Relaxed structures from a DFT study of the reaction SiMe3(NMe2) → SiMe3* + NMe2* (dissociative adsorption) on bare monoclinic WO3(001)

They can include metastable forms and reference structures, such as a clean host or a free molecule. Learned potentials proposed many of the starting structures, and made any amorphous part.

A slab (C5H15NO96SiW32), relaxed in r2SCAN+rVV10 with the first 64 atoms held:
150
Lattice="10.4162 0 0 -0.0416 10.4161 0 0 0 32.5" pbc="T T F"
O 4.424 1.112 6
O 9.318 1.441 6.007
O 9.612 6.32 6
O 4.089 6.649 6.007
W 4.149 1.048 7.661
W 9.277 1.123 7.662
O 8.126 4.812 7.746
O 2.88 4.854 7.699
W 4.048 6.331 7.662
W 9.336 6.256 7.661
O 2.897 10.02 7.746
O 8.067 10.062 7.699
O 2.665 2.281 7.782
O 5.561 5.127 7.781
O 7.852 7.489 7.782
O 0.332 10.335 7.781
O 7.856 2.3 8.171
O 0.109 2.528 8.24
O 5.28 2.561 8.194
O 0.368 5.108 8.168
O 2.628 7.508 8.171
O 5.297 7.737 8.24
O 0.051 7.769 8.194
O 5.555 10.316 8.168
W 1.564 3.659 8.407
W 6.673 3.763 8.408
W 6.751 8.867 8.407
W 1.444 8.971 8.408
O 9.296 0.739 9.964
O 3.805 1.02 9.976
O 4.067 5.947 9.964
O 8.992 6.228 9.976
O 1.916 3.687 10.095
O 6.723 4.072 10.104
O 7.103 8.895 10.095
O 1.494 9.28 10.104
W 4.215 0.994 11.665
W 9.344 1.102 11.664
O 0.459 2.131 11.727
O 5.624 2.179 11.666
O 8.207 2.538 11.728
O 0.05 4.708 11.725
W 9.402 6.202 11.665
W 4.115 6.31 11.664
O 5.646 7.339 11.727
O 0.395 7.387 11.666
O 2.979 7.746 11.728
O 5.237 9.916 11.725
O 3.039 2.491 12.233
O 5.211 4.751 12.222
O 2.626 5.152 12.223
O 8.226 7.699 12.233
O -0.018 9.959 12.222
O 7.813 10.36 12.223
W 1.601 3.622 12.293
W 6.707 3.693 12.293
O 7.883 5.107 12.284
W 6.788 8.83 12.293
W 1.478 8.902 12.293
O 2.654 10.315 12.284
O 4.554 1.029 13.857
O 9.432 1.367 13.868
O 9.741 6.237 13.857
O 4.203 6.575 13.868
O 6.739 3.252 13.977
O 1.208 3.591 13.989
O 1.507 8.461 13.976
O 6.396 8.798 13.989
W 9.468 0.924 15.552
W 4.151 0.983 15.55
O 2.726 2.133 15.619
O 3.069 4.72 15.564
O 8.323 4.673 15.613
O 5.743 5.086 15.617
W 4.239 6.133 15.551
W 9.342 6.194 15.551
O 7.913 7.34 15.623
O 3.092 9.877 15.605
O 8.255 9.929 15.565
O 0.515 10.295 15.623
O 7.971 2.089 16.118
O 5.296 2.489 16.126
O 0.492 5.129 16.111
O 2.739 7.294 16.112
O 0.066 7.701 16.126
O 5.676 10.335 16.114
O 0.135 2.448 16.177
W 6.818 3.512 16.176
W 1.543 3.624 16.181
O 5.321 7.655 16.174
W 1.591 8.719 16.182
W 6.731 8.831 16.183
O 9.472 0.556 17.737
O 3.833 0.901 17.734
O 4.236 5.775 17.732
O 9.045 6.121 17.754
O 1.945 3.607 17.875
O 6.871 3.894 17.874
O 7.132 8.806 17.875
O 1.652 9.086 17.882
W 4.186 0.941 19.422
W 9.499 0.867 19.436
W 4.269 6.076 19.431
W 9.373 6.154 19.448
O 5.648 2.088 19.569
O 8.317 2.34 19.623
O 0.422 7.297 19.624
O 0.488 2.072 19.67
O 0.169 4.726 19.728
O 5.67 7.274 19.687
O 3.096 7.542 19.68
O 5.355 9.931 19.696
O 3.115 2.345 20.05
W 6.874 3.484 20.142
O 5.384 4.71 20.06
O 2.827 5.027 20.081
O 8.056 4.973 20.141
O 8.292 7.552 20.073
O 0.162 9.917 20.065
O 2.833 10.188 20.147
O 8.008 10.233 20.078
W 1.626 3.565 20.177
W 1.653 8.697 20.181
W 6.804 8.775 20.191
H 9.416 1.534 21.805
O 6.841 3.141 21.802
O 1.622 8.399 21.846
O 1.418 3.502 21.857
O 6.562 8.742 21.864
H 1.449 1.043 22.493
H 9.237 0.019 22.73
C 9.232 1.111 22.818
H 8.666 4.182 22.915
H 8.235 1.448 23.1
H 10.288 4.878 23.106
C 1.102 0.933 23.531
C 9.431 4.467 23.641
N 10.242 1.577 23.721
H 0.982 10.274 23.727
H 1.857 1.362 24.186
H 9.004 5.251 24.272
Si 9.937 3.011 24.699
H 1.897 3.648 24.99
H 7.605 2.376 25.282
C 1.07 3.392 25.655
C 8.517 2.596 25.841
H 1.382 2.564 26.295
H 0.889 4.255 26.3
H 8.745 1.734 26.471
H 8.298 3.445 26.493

A slab (C5H15NO96SiW32), relaxed in r2SCAN+rVV10 with the first 64 atoms held:
150
Lattice="10.4162 0 0 -0.0416 10.4161 0 0 0 32.5" pbc="T T F"
O 4.424 1.112 6
O 9.318 1.441 6.007
O 9.612 6.32 6
O 4.089 6.649 6.007
W 4.149 1.048 7.661
W 9.277 1.123 7.662
O 8.126 4.812 7.746
O 2.88 4.854 7.699
W 4.048 6.331 7.662
W 9.336 6.256 7.661
O 2.897 10.02 7.746
O 8.067 10.062 7.699
O 2.665 2.281 7.782
O 5.561 5.127 7.781
O 7.852 7.489 7.782
O 0.332 10.335 7.781
O 7.856 2.3 8.171
O 0.109 2.528 8.24
O 5.28 2.561 8.194
O 0.368 5.108 8.168
O 2.628 7.508 8.171
O 5.297 7.737 8.24
O 0.051 7.769 8.194
O 5.555 10.316 8.168
W 1.564 3.659 8.407
W 6.673 3.763 8.408
W 6.751 8.867 8.407
W 1.444 8.971 8.408
O 9.296 0.739 9.964
O 3.805 1.02 9.976
O 4.067 5.947 9.964
O 8.992 6.228 9.976
O 1.916 3.687 10.095
O 6.723 4.072 10.104
O 7.103 8.895 10.095
O 1.494 9.28 10.104
W 4.215 0.994 11.665
W 9.344 1.102 11.664
O 0.459 2.131 11.727
O 5.624 2.179 11.666
O 8.207 2.538 11.728
O 0.05 4.708 11.725
W 9.402 6.202 11.665
W 4.115 6.31 11.664
O 5.646 7.339 11.727
O 0.395 7.387 11.666
O 2.979 7.746 11.728
O 5.237 9.916 11.725
O 3.039 2.491 12.233
O 5.211 4.751 12.222
O 2.626 5.152 12.223
O 8.226 7.699 12.233
O -0.018 9.959 12.222
O 7.813 10.36 12.223
W 1.601 3.622 12.293
W 6.707 3.693 12.293
O 7.883 5.107 12.284
W 6.788 8.83 12.293
W 1.478 8.902 12.293
O 2.654 10.315 12.284
O 4.554 1.029 13.857
O 9.432 1.367 13.868
O 9.741 6.237 13.857
O 4.203 6.575 13.868
O 6.743 3.252 13.976
O 1.205 3.594 13.989
O 1.515 8.461 13.977
O 6.392 8.803 13.988
W 9.337 6.204 15.55
W 9.472 0.923 15.552
W 4.152 0.996 15.551
O 2.723 2.137 15.613
O 3.066 4.723 15.563
O 8.323 4.675 15.618
O 5.746 5.085 15.615
W 4.243 6.13 15.55
O 7.908 7.346 15.609
O 3.095 9.885 15.623
O 8.255 9.931 15.571
O 0.517 10.294 15.616
O 7.973 2.086 16.123
O 5.298 2.496 16.117
O 0.484 5.131 16.119
O 2.742 7.293 16.121
O 0.067 7.703 16.116
O 5.674 10.34 16.119
O 0.134 2.448 16.174
W 6.828 3.513 16.182
W 1.538 3.63 16.18
O 5.318 7.656 16.173
W 1.597 8.72 16.179
W 6.725 8.836 16.182
O 9.487 0.553 17.741
O 3.848 0.949 17.749
O 4.254 5.748 17.732
O 9.019 6.154 17.741
O 1.944 3.603 17.873
O 6.874 3.883 17.881
O 7.123 8.804 17.875
O 1.639 9.087 17.88
W 9.507 0.849 19.442
W 4.176 0.976 19.442
W 4.278 6.054 19.43
W 9.359 6.182 19.432
O 5.65 2.094 19.627
O 0.419 7.299 19.615
O 3.1 7.535 19.642
O 0.483 2.069 19.685
O 8.325 2.33 19.655
O 0.159 4.735 19.678
O 5.665 7.273 19.689
O 5.341 9.942 19.704
O 3.093 2.358 20.068
O 5.395 4.705 20.075
O 2.823 5.028 20.078
O 8.067 4.98 20.141
O 8.282 7.56 20.068
O 0.16 9.907 20.077
O 2.825 10.186 20.115
O 8.001 10.227 20.065
W 6.905 3.483 20.179
W 1.589 3.586 20.173
W 1.673 8.688 20.162
W 6.773 8.788 20.187
O 6.896 3.171 21.84
O 1.347 3.558 21.849
O 1.674 8.366 21.824
O 6.547 8.747 21.862
H 9.228 1.036 21.965
H 9.379 9.056 22.297
H 2.646 1.57 22.596
H 3.166 10.303 22.697
H 10.262 2.135 22.912
C 9.638 1.244 22.971
C 2.89 0.753 23.278
C 9.586 9.289 23.352
N 10.367 0.107 23.461
H 8.751 1.47 23.581
H 10.146 8.46 23.776
H 3.729 1.079 23.9
H 8.612 9.362 23.855
Si 1.437 0.322 24.371
H 1.935 8.33 24.607
H 1.011 2.689 25.014
C 1.747 9.159 25.292
C 1.161 1.749 25.55
H 2.648 9.293 25.896
H 0.936 8.877 25.966
H 0.293 1.581 26.192
H 2.035 1.879 26.193

A slab (C5H15NO96SiW32), relaxed in r2SCAN+rVV10 with the first 64 atoms held:
150
Lattice="10.4162 0 0 -0.0416 10.4161 0 0 0 32.5" pbc="T T F"
O 4.424 1.112 6
O 9.318 1.441 6.007
O 9.612 6.32 6
O 4.089 6.649 6.007
W 4.149 1.048 7.661
W 9.277 1.123 7.662
O 8.126 4.812 7.746
O 2.88 4.854 7.699
W 4.048 6.331 7.662
W 9.336 6.256 7.661
O 2.897 10.02 7.746
O 8.067 10.062 7.699
O 2.665 2.281 7.782
O 5.561 5.127 7.781
O 7.852 7.489 7.782
O 0.332 10.335 7.781
O 7.856 2.3 8.171
O 0.109 2.528 8.24
O 5.28 2.561 8.194
O 0.368 5.108 8.168
O 2.628 7.508 8.171
O 5.297 7.737 8.24
O 0.051 7.769 8.194
O 5.555 10.316 8.168
W 1.564 3.659 8.407
W 6.673 3.763 8.408
W 6.751 8.867 8.407
W 1.444 8.971 8.408
O 9.296 0.739 9.964
O 3.805 1.02 9.976
O 4.067 5.947 9.964
O 8.992 6.228 9.976
O 1.916 3.687 10.095
O 6.723 4.072 10.104
O 7.103 8.895 10.095
O 1.494 9.28 10.104
W 4.215 0.994 11.665
W 9.344 1.102 11.664
O 0.459 2.131 11.727
O 5.624 2.179 11.666
O 8.207 2.538 11.728
O 0.05 4.708 11.725
W 9.402 6.202 11.665
W 4.115 6.31 11.664
O 5.646 7.339 11.727
O 0.395 7.387 11.666
O 2.979 7.746 11.728
O 5.237 9.916 11.725
O 3.039 2.491 12.233
O 5.211 4.751 12.222
O 2.626 5.152 12.223
O 8.226 7.699 12.233
O -0.018 9.959 12.222
O 7.813 10.36 12.223
W 1.601 3.622 12.293
W 6.707 3.693 12.293
O 7.883 5.107 12.284
W 6.788 8.83 12.293
W 1.478 8.902 12.293
O 2.654 10.315 12.284
O 4.554 1.029 13.857
O 9.432 1.367 13.868
O 9.741 6.237 13.857
O 4.203 6.575 13.868
O 6.743 3.253 13.976
O 1.205 3.594 13.988
O 1.514 8.462 13.977
O 6.392 8.803 13.988
W 9.47 0.923 15.551
W 4.153 0.995 15.551
O 2.724 2.138 15.612
O 3.065 4.723 15.563
O 8.322 4.675 15.618
O 5.745 5.085 15.617
W 4.242 6.13 15.551
W 9.337 6.203 15.55
O 7.908 7.345 15.609
O 3.094 9.885 15.623
O 8.254 9.93 15.568
O 0.517 10.294 15.616
O 7.973 2.087 16.122
O 5.299 2.495 16.117
O 0.485 5.13 16.12
O 2.742 7.295 16.121
O 0.068 7.703 16.115
O 5.674 10.339 16.118
O 0.134 2.447 16.175
W 6.827 3.514 16.183
W 1.539 3.629 16.181
O 5.319 7.655 16.175
W 1.596 8.721 16.18
W 6.725 8.835 16.182
O 9.485 0.55 17.736
O 3.847 0.949 17.745
O 4.249 5.751 17.733
O 9.019 6.155 17.74
O 1.945 3.6 17.874
O 6.874 3.882 17.882
O 7.127 8.803 17.874
O 1.636 9.087 17.882
W 9.5 0.853 19.435
W 4.177 0.97 19.437
W 4.271 6.058 19.43
W 9.359 6.175 19.431
O 5.644 2.102 19.629
O 0.413 7.307 19.624
O 3.093 7.533 19.647
O 0.476 2.074 19.686
O 8.32 2.325 19.658
O 0.168 4.74 19.671
O 5.66 7.28 19.688
O 5.349 9.948 19.696
O 3.09 2.352 20.073
O 5.4 4.716 20.08
O 2.827 5.022 20.082
O 8.072 4.975 20.14
O 8.279 7.555 20.075
O 0.162 9.92 20.086
O 2.83 10.183 20.114
O 8.007 10.224 20.07
W 6.896 3.486 20.181
W 1.593 3.58 20.172
W 1.664 8.691 20.164
W 6.776 8.781 20.186
O 6.893 3.172 21.844
O 1.34 3.553 21.85
O 1.669 8.381 21.831
O 6.543 8.752 21.862
H 8.965 0.949 22.078
H 9.358 9.033 22.266
H 2.584 1.562 22.572
H 10.225 2.066 22.698
H 3.118 10.301 22.701
C 9.567 1.234 22.952
C 2.83 0.757 23.266
C 9.556 9.263 23.321
N 10.31 0.095 23.435
H 8.836 1.592 23.691
H 10.13 8.445 23.748
H 8.577 9.321 23.817
H 3.66 1.1 23.891
Si 1.382 0.334 24.36
H 1.897 8.354 24.637
H 0.892 2.7 24.932
C 1.685 9.188 25.309
C 1.055 1.78 25.498
H 2.571 9.339 25.931
H 0.863 8.904 25.969
H 0.184 1.611 26.135
H 1.92 1.945 26.145

A slab (C5H15NO96SiW32), relaxed in r2SCAN+rVV10 with the first 64 atoms held:
150
Lattice="10.4162 0 0 -0.0416 10.4161 0 0 0 32.5" pbc="T T F"
O 4.424 1.112 6
O 9.318 1.441 6.007
O 9.612 6.32 6
O 4.089 6.649 6.007
W 4.149 1.048 7.661
W 9.277 1.123 7.662
O 8.126 4.812 7.746
O 2.88 4.854 7.699
W 4.048 6.331 7.662
W 9.336 6.256 7.661
O 2.897 10.02 7.746
O 8.067 10.062 7.699
O 2.665 2.281 7.782
O 5.561 5.127 7.781
O 7.852 7.489 7.782
O 0.332 10.335 7.781
O 7.856 2.3 8.171
O 0.109 2.528 8.24
O 5.28 2.561 8.194
O 0.368 5.108 8.168
O 2.628 7.508 8.171
O 5.297 7.737 8.24
O 0.051 7.769 8.194
O 5.555 10.316 8.168
W 1.564 3.659 8.407
W 6.673 3.763 8.408
W 6.751 8.867 8.407
W 1.444 8.971 8.408
O 9.296 0.739 9.964
O 3.805 1.02 9.976
O 4.067 5.947 9.964
O 8.992 6.228 9.976
O 1.916 3.687 10.095
O 6.723 4.072 10.104
O 7.103 8.895 10.095
O 1.494 9.28 10.104
W 4.215 0.994 11.665
W 9.344 1.102 11.664
O 0.459 2.131 11.727
O 5.624 2.179 11.666
O 8.207 2.538 11.728
O 0.05 4.708 11.725
W 9.402 6.202 11.665
W 4.115 6.31 11.664
O 5.646 7.339 11.727
O 0.395 7.387 11.666
O 2.979 7.746 11.728
O 5.237 9.916 11.725
O 3.039 2.491 12.233
O 5.211 4.751 12.222
O 2.626 5.152 12.223
O 8.226 7.699 12.233
O -0.018 9.959 12.222
O 7.813 10.36 12.223
W 1.601 3.622 12.293
W 6.707 3.693 12.293
O 7.883 5.107 12.284
W 6.788 8.83 12.293
W 1.478 8.902 12.293
O 2.654 10.315 12.284
O 4.554 1.029 13.857
O 9.432 1.367 13.868
O 9.741 6.237 13.857
O 4.203 6.575 13.868
O 6.741 3.253 13.976
O 1.202 3.592 13.988
O 1.512 8.462 13.977
O 6.389 8.802 13.987
W 4.239 6.129 15.55
W 9.335 6.202 15.549
W 9.466 0.921 15.552
W 4.151 0.994 15.55
O 2.723 2.135 15.611
O 3.063 4.722 15.554
O 8.32 4.676 15.615
O 5.743 5.085 15.618
O 7.908 7.346 15.605
O 3.093 9.884 15.619
O 8.25 9.93 15.561
O 0.513 10.293 15.622
O 7.972 2.089 16.119
O 5.297 2.494 16.12
O 0.482 5.128 16.119
O 2.741 7.293 16.118
O 0.068 7.701 16.12
O 5.672 10.337 16.12
O 0.135 2.443 16.183
W 6.824 3.514 16.182
W 1.537 3.628 16.176
O 5.318 7.653 16.177
W 1.595 8.72 16.179
W 6.723 8.834 16.182
O 9.453 0.54 17.74
O 3.846 0.943 17.748
O 4.24 5.744 17.733
O 9.009 6.154 17.736
O 1.959 3.611 17.865
O 6.873 3.884 17.882
O 7.13 8.803 17.873
O 1.647 9.088 17.879
W 9.497 0.854 19.44
W 4.182 0.971 19.439
W 4.269 6.053 19.43
W 9.364 6.181 19.424
O 0.489 2.072 19.609
O 5.651 2.093 19.624
O 0.415 7.303 19.596
O 3.094 7.527 19.643
O 8.321 2.33 19.655
O 0.16 4.735 19.657
O 5.662 7.268 19.678
O 5.349 9.938 19.69
O 3.092 2.348 20.066
O 5.391 4.704 20.074
O 2.821 5.018 20.09
O 8.069 4.978 20.143
O 8.28 7.553 20.072
O 0.17 9.913 20.064
O 2.838 10.178 20.128
O 8.004 10.222 20.084
W 6.901 3.492 20.179
W 1.586 3.574 20.152
W 1.67 8.695 20.157
W 6.777 8.781 20.186
H 9.799 1.312 21.779
O 6.885 3.179 21.84
O 1.3 3.51 21.821
O 1.65 8.362 21.817
O 6.529 8.735 21.857
H 9.531 9.095 22.264
H 2.559 1.471 22.551
H 8.422 1.172 22.892
C 9.509 1.29 22.858
H 2.985 10.2 22.854
H 9.779 2.273 23.24
C 2.749 0.727 23.326
C 9.545 9.352 23.333
N 10.181 0.235 23.553
H 8.503 9.341 23.676
H 3.597 1.078 23.921
H 10.1 8.577 23.856
Si 1.256 0.521 24.435
H 1.015 2.979 24.732
H 1.714 8.574 25.01
C 1.034 2.11 25.393
C 1.482 9.483 25.568
H 0.118 2.108 25.987
H 1.877 2.244 26.075
H 0.617 9.286 26.204
H 2.335 9.688 26.22

A slab (C5H15NO96SiW32), relaxed in r2SCAN+rVV10 with the first 64 atoms held:
150
Lattice="10.4162 0 0 -0.0416 10.4161 0 0 0 32.5" pbc="T T F"
O 4.424 1.112 6
O 9.318 1.441 6.007
O 9.612 6.32 6
O 4.089 6.649 6.007
W 4.149 1.048 7.661
W 9.277 1.123 7.662
O 8.126 4.812 7.746
O 2.88 4.854 7.699
W 4.048 6.331 7.662
W 9.336 6.256 7.661
O 2.897 10.02 7.746
O 8.067 10.062 7.699
O 2.665 2.281 7.782
O 5.561 5.127 7.781
O 7.852 7.489 7.782
O 0.332 10.335 7.781
O 7.856 2.3 8.171
O 0.109 2.528 8.24
O 5.28 2.561 8.194
O 0.368 5.108 8.168
O 2.628 7.508 8.171
O 5.297 7.737 8.24
O 0.051 7.769 8.194
O 5.555 10.316 8.168
W 1.564 3.659 8.407
W 6.673 3.763 8.408
W 6.751 8.867 8.407
W 1.444 8.971 8.408
O 9.296 0.739 9.964
O 3.805 1.02 9.976
O 4.067 5.947 9.964
O 8.992 6.228 9.976
O 1.916 3.687 10.095
O 6.723 4.072 10.104
O 7.103 8.895 10.095
O 1.494 9.28 10.104
W 4.215 0.994 11.665
W 9.344 1.102 11.664
O 0.459 2.131 11.727
O 5.624 2.179 11.666
O 8.207 2.538 11.728
O 0.05 4.708 11.725
W 9.402 6.202 11.665
W 4.115 6.31 11.664
O 5.646 7.339 11.727
O 0.395 7.387 11.666
O 2.979 7.746 11.728
O 5.237 9.916 11.725
O 3.039 2.491 12.233
O 5.211 4.751 12.222
O 2.626 5.152 12.223
O 8.226 7.699 12.233
O -0.018 9.959 12.222
O 7.813 10.36 12.223
W 1.601 3.622 12.293
W 6.707 3.693 12.293
O 7.883 5.107 12.284
W 6.788 8.83 12.293
W 1.478 8.902 12.293
O 2.654 10.315 12.284
O 4.554 1.029 13.857
O 9.432 1.367 13.868
O 9.741 6.237 13.857
O 4.203 6.575 13.868
O 6.74 3.253 13.976
O 1.203 3.591 13.988
O 1.512 8.462 13.977
O 6.389 8.801 13.987
W 4.237 6.129 15.55
W 9.336 6.201 15.55
W 9.465 0.92 15.551
W 4.152 0.992 15.551
O 2.724 2.135 15.611
O 3.062 4.722 15.555
O 8.32 4.675 15.614
O 5.742 5.085 15.618
O 7.908 7.345 15.607
O 3.093 9.883 15.619
O 8.249 9.929 15.558
O 0.512 10.292 15.621
O 7.972 2.088 16.119
O 5.297 2.493 16.12
O 0.482 5.127 16.119
O 2.742 7.294 16.119
O 0.068 7.7 16.12
O 5.673 10.336 16.119
O 0.135 2.442 16.184
W 6.823 3.514 16.182
W 1.537 3.625 16.178
O 5.319 7.652 16.179
W 1.594 8.721 16.179
W 6.724 8.832 16.182
O 9.452 0.535 17.734
O 3.846 0.941 17.746
O 4.239 5.745 17.733
O 9.011 6.151 17.736
O 1.959 3.607 17.867
O 6.874 3.884 17.882
O 7.132 8.804 17.873
O 1.645 9.09 17.88
W 9.491 0.855 19.431
W 4.184 0.965 19.437
W 4.266 6.057 19.431
W 9.365 6.174 19.424
O 0.483 2.075 19.617
O 5.646 2.099 19.625
O 0.41 7.311 19.601
O 3.088 7.526 19.646
O 8.318 2.326 19.653
O 0.169 4.741 19.658
O 5.658 7.275 19.679
O 5.357 9.943 19.689
O 3.09 2.342 20.071
O 5.398 4.713 20.079
O 2.827 5.013 20.093
O 8.075 4.974 20.141
O 8.279 7.55 20.077
O 0.172 9.925 20.073
O 2.843 10.175 20.128
O 8.012 10.221 20.089
W 6.895 3.493 20.179
W 1.591 3.569 20.156
W 1.664 8.696 20.159
W 6.782 8.776 20.187
H 9.856 1.402 21.836
O 6.887 3.177 21.841
O 1.302 3.509 21.825
O 1.645 8.371 21.822
O 6.532 8.737 21.86
H 9.523 9.141 22.245
H 2.536 1.482 22.573
H 2.963 10.206 22.849
H 8.429 1.188 22.877
C 9.514 1.326 22.89
C 2.733 0.727 23.336
H 9.751 2.291 23.334
C 9.533 9.371 23.319
N 10.173 0.246 23.568
H 8.489 9.362 23.654
H 10.082 8.583 23.828
H 3.586 1.07 23.93
Si 1.256 0.506 24.459
H 1.025 2.956 24.802
H 1.695 8.543 24.98
C 1.033 2.074 25.447
C 1.472 9.441 25.559
H 0.114 2.066 26.036
H 1.874 2.19 26.136
H 0.607 9.238 26.194
H 2.328 9.626 26.213

A slab (C5H15NO96SiW32), relaxed in r2SCAN+rVV10 with the first 64 atoms held:
150
Lattice="10.4162 0 0 -0.0416 10.4161 0 0 0 32.5" pbc="T T F"
O 4.424 1.112 6
O 9.318 1.441 6.007
O 9.612 6.32 6
O 4.089 6.649 6.007
W 4.149 1.048 7.661
W 9.277 1.123 7.662
O 8.126 4.812 7.746
O 2.88 4.854 7.699
W 4.048 6.331 7.662
W 9.336 6.256 7.661
O 2.897 10.02 7.746
O 8.067 10.062 7.699
O 2.665 2.281 7.782
O 5.561 5.127 7.781
O 7.852 7.489 7.782
O 0.332 10.335 7.781
O 7.856 2.3 8.171
O 0.109 2.528 8.24
O 5.28 2.561 8.194
O 0.368 5.108 8.168
O 2.628 7.508 8.171
O 5.297 7.737 8.24
O 0.051 7.769 8.194
O 5.555 10.316 8.168
W 1.564 3.659 8.407
W 6.673 3.763 8.408
W 6.751 8.867 8.407
W 1.444 8.971 8.408
O 9.296 0.739 9.964
O 3.805 1.02 9.976
O 4.067 5.947 9.964
O 8.992 6.228 9.976
O 1.916 3.687 10.095
O 6.723 4.072 10.104
O 7.103 8.895 10.095
O 1.494 9.28 10.104
W 4.215 0.994 11.665
W 9.344 1.102 11.664
O 0.459 2.131 11.727
O 5.624 2.179 11.666
O 8.207 2.538 11.728
O 0.05 4.708 11.725
W 9.402 6.202 11.665
W 4.115 6.31 11.664
O 5.646 7.339 11.727
O 0.395 7.387 11.666
O 2.979 7.746 11.728
O 5.237 9.916 11.725
O 3.039 2.491 12.233
O 5.211 4.751 12.222
O 2.626 5.152 12.223
O 8.226 7.699 12.233
O -0.018 9.959 12.222
O 7.813 10.36 12.223
W 1.601 3.622 12.293
W 6.707 3.693 12.293
O 7.883 5.107 12.284
W 6.788 8.83 12.293
W 1.478 8.902 12.293
O 2.654 10.315 12.284
O 4.554 1.029 13.857
O 9.432 1.367 13.868
O 9.741 6.237 13.857
O 4.203 6.575 13.868
O 6.739 3.252 13.977
O 1.209 3.592 13.989
O 1.507 8.461 13.976
O 6.397 8.799 13.989
W 9.47 0.926 15.554
W 4.151 0.983 15.55
O 2.725 2.133 15.619
O 3.071 4.72 15.566
O 8.325 4.672 15.614
O 5.745 5.086 15.614
W 4.24 6.134 15.551
W 9.342 6.194 15.551
O 7.914 7.34 15.625
O 3.092 9.877 15.604
O 8.257 9.93 15.571
O 0.516 10.296 15.625
O 7.97 2.088 16.119
O 5.295 2.491 16.125
O 0.493 5.131 16.11
O 2.739 7.294 16.112
O 0.066 7.702 16.126
O 5.676 10.336 16.113
O 0.134 2.451 16.173
W 6.818 3.512 16.175
W 1.545 3.625 16.18
O 5.321 7.657 16.172
W 1.591 8.719 16.182
W 6.732 8.833 16.184
O 9.48 0.567 17.746
O 3.83 0.899 17.734
O 4.244 5.779 17.729
O 9.049 6.121 17.759
O 1.942 3.607 17.875
O 6.869 3.896 17.873
O 7.13 8.807 17.876
O 1.652 9.084 17.883
W 4.184 0.943 19.422
W 9.508 0.869 19.448
W 4.279 6.077 19.428
W 9.371 6.156 19.453
O 5.651 2.084 19.56
O 8.32 2.345 19.622
O 0.428 7.291 19.627
O 0.493 2.072 19.686
O 0.164 4.722 19.741
O 5.678 7.273 19.685
O 3.105 7.547 19.68
O 5.351 9.929 19.7
O 3.121 2.351 20.044
W 6.878 3.479 20.137
O 5.38 4.706 20.055
O 2.825 5.036 20.068
O 8.05 4.977 20.139
O 8.297 7.557 20.072
O 0.16 9.909 20.067
O 2.829 10.192 20.145
O 8.004 10.237 20.076
W 1.631 3.574 20.18
W 1.658 8.693 20.182
W 6.805 8.783 20.192
H 9.37 1.483 21.787
O 6.834 3.135 21.795
O 1.629 8.393 21.846
O 1.448 3.521 21.861
O 6.562 8.743 21.864
H 1.416 1.019 22.395
H 9.209 0.024 22.796
C 9.223 1.119 22.833
H 10.208 4.866 22.928
H 8.557 4.214 22.97
H 8.24 1.482 23.13
C 1.116 0.957 23.453
C 9.415 4.5 23.582
N 10.267 1.615 23.674
H 1.008 10.308 23.702
H 1.903 1.413 24.049
H 9.095 5.323 24.228
Si 10.012 3.068 24.628
H 1.979 3.737 24.745
H 7.737 2.416 25.396
C 1.2 3.494 25.471
C 8.678 2.683 25.882
H 1.563 2.689 26.113
H 1.051 4.374 26.101
H 8.968 1.855 26.532
H 8.483 3.556 26.509
